Relaxed crystal structures

La4Ni5Cu2 (P2/m), relaxed in r2SCAN:
{"group": "P2/m", "cell": {"a": 6.806, "b": 4.003, "c": 7.967, "beta": 90.17}, "sites": [["La", "2m", 0.2237, 0, 0.608], ["La", "2m", 0.2642, 0, 0.1032], ["Ni", "1b", 0, 0.5, 0], ["Ni", "2n", 0.0543, 0.5, 0.3033], ["Ni", "2n", 0.297, 0.5, 0.834], ["Cu", "2n", 0.4183, 0.5, 0.3555]]}

La2Ni2Te (R-3m), relaxed in r2SCAN:
{"group": "R-3m", "cell": {"a": 4.191, "c": 24.788}, "sites": [["La", "6c", 0, 0, 0.4237], ["Ni", "6c", 0, 0, 0.1696], ["Te", "3a", 0, 0, 0]]}

La2Ni2I (C2/m), relaxed in r2SCAN:
{"group": "C2/m", "cell": {"a": 7.347, "b": 4.101, "c": 9.308, "beta": 109.26}, "sites": [["La", "4i", 0.4615, 0, 0.2962], ["Ni", "4i", 0.165, 0, 0.5036], ["I", "2a", 0, 0, 0]]}

LaNiO (R-3m), relaxed in r2SCAN:
{"group": "R-3m", "cell": {"a": 3.958, "c": 23.339}, "sites": [["La", "6c", 0, 0, 0.4012], ["Ni", "6c", 0, 0, 0.1657], ["O", "6c", 0, 0, 0.2946]]}

LaNiGa2 (C2/m), relaxed in r2SCAN:
{"group": "C2/m", "cell": {"a": 8.475, "b": 8.504, "c": 9.024, "beta": 103.57}, "sites": [["La", "4i", 0.0722, 0, 0.2876], ["La", "4i", 0.5687, 0, 0.2752], ["Ni", "8j", 0.2856, 0.2497, 0.1422], ["Ga", "8j", 0.3547, 0.2503, 0.4183], ["Ga", "4i", 0.2378, 0, -0.0004], ["Ga", "4g", 0, 0.2383, 0]]}

La2Ni2I (C2), relaxed in r2SCAN:
{"group": "C2", "cell": {"a": 4.186, "b": 7.128, "c": 8.844, "beta": 93.49}, "sites": [["La", "4c", 0.0495, 0, 0.2946], ["Ni", "2b", 0, 0.3301, 0.5], ["Ni", "2b", 0, 0.6694, 0.5], ["I", "2a", 0, 0.3374, 0]]}

La2NiI (P63/mmc), relaxed in PBEsol:
{"group": "P6_3/mmc", "cell": {"a": 4.128, "c": 16.108}, "sites": [["La", "4f", "1/3", "2/3", 0.0926], ["Ni", "2a", 0, 0, 0], ["I", "2d", "1/3", "2/3", 0.75]]}

LaNiAl2 (Cmmm), relaxed in PBEsol:
{"group": "Cmmm", "cell": {"a": 4.273, "b": 17.702, "c": 4.197}, "sites": [["La", "4i", 0, 0.3601, 0], ["Ni", "4j", 0, 0.0708, 0.5], ["Al", "2a", 0, 0, 0], ["Al", "2c", 0.5, 0, 0.5], ["Al", "4j", 0, 0.207, 0.5]]}

LaNiGa2 (I41/amd), relaxed in r2SCAN:
{"group": "I4_1/amd", "origin": 1, "cell": {"a": 4.241, "c": 35.139}, "sites": [["La", "8e", 0, 0, 0.4294], ["Ni", "8e", 0, 0, 0.0357], ["Ga", "8e", 0, 0, 0.1047], ["Ga", "8e", 0, 0, 0.2501]]}
